Relaxed point defects in LiGaFe2Ir4 (I41/amd)

Each is one defect in a periodic cell, named by the atoms that it adds and removes. Nearby atoms may have rearranged, and its site needn't be the most stable one. Unless it was free, the lattice is the bulk crystal's, which may come from another functional.

One Fe vacancy (Fe19Ga10Ir40Li10, net moment 78.3 μB), relaxed in r2SCAN:
79
Lattice="8.9181 2.9727 -5.9558 -2.9727 8.9181 -5.9558 -2.9727 8.9181 5.9558" pbc="T T T"
Li 5.949 8.889 -8.926
Ga 2.997 11.883 -8.931
Ir 4.488 10.386 -7.483
Ir 4.484 13.389 -7.485
Ir 4.471 7.438 -7.44
Ir 7.427 7.439 -7.442
Ir 1.472 10.38 -7.443
Ir 1.474 13.388 -7.447
Fe 2.973 5.945 -5.955
Li 3.001 8.939 -5.982
Fe 5.95 8.931 -5.973
Fe 2.989 11.885 -5.99
Li 2.994 14.834 -5.987
Fe 0 14.864 -5.954
Ga 5.979 5.906 -5.917
Fe -0.024 8.922 -5.922
Ga -0.037 11.859 -5.922
Fe 2.975 17.851 -5.944
Ir 4.424 4.442 -4.461
Ir 1.521 7.449 -4.461
Ir 4.448 7.429 -4.475
Ir 1.522 10.402 -4.465
Ir 4.445 10.411 -4.479
Ir -1.526 13.394 -4.466
Ir 1.509 13.362 -4.479
Ir 4.439 13.365 -4.479
Ir 1.526 16.333 -4.466
Ir 4.426 16.334 -4.466
Ir 7.504 4.431 -4.425
Ir -1.558 7.459 -4.425
Ir -1.561 10.382 -4.426
Ir 1.561 19.345 -4.426
Fe 2.961 2.969 -2.972
Li 2.973 5.945 -2.978
Fe 5.956 5.931 -2.981
Fe -0.01 5.959 -2.981
Ga -0.025 8.926 -2.975
Fe 2.984 8.922 -2.972
Ga 5.944 8.919 -2.982
Li -2.976 11.92 -2.971
Fe -0.015 11.885 -2.981
Li 2.973 11.892 -2.982
Fe 2.973 14.844 -2.971
Fe -2.973 14.883 -2.971
Ga 0 14.864 -2.977
Fe 0.015 17.842 -2.981
Ir 1.475 1.453 -1.49
Ir 1.479 4.481 -1.481
Ir -1.511 7.42 -1.529
Ir 1.498 7.421 -1.492
Ir 4.467 7.41 -1.481
Ir -1.515 10.423 -1.528
Ir 1.501 10.429 -1.488
Ir 4.47 10.438 -1.49
Ir 1.49 13.343 -1.476
Ir 4.467 13.339 -1.489
Ir -4.455 13.37 -1.486
Ir -1.498 13.371 -1.485
Ir -4.467 16.388 -1.489
Ir -1.49 16.385 -1.476
Ga -2.973 8.918 -0.056
Fe -0.003 2.958 0.012
Li -0.021 5.975 -0.032
Fe -0.016 8.924 -0.034
Ga 3.01 8.95 0.034
Fe -2.978 11.878 -0.017
Li -0.028 11.87 -0.026
Fe 2.996 11.887 0.034
Ga -3.006 14.903 0.039
Ir -1.454 4.475 1.489
Ir -1.466 7.444 1.477
Ir 1.464 7.447 1.477
Ir -1.472 10.398 1.477
Ir 1.45 10.407 1.491
Ir -1.475 13.38 1.48
Fe -2.973 8.918 2.956
Li -0.001 8.917 2.974
Ga -2.971 11.89 2.974
Li -2.973 8.918 5.953
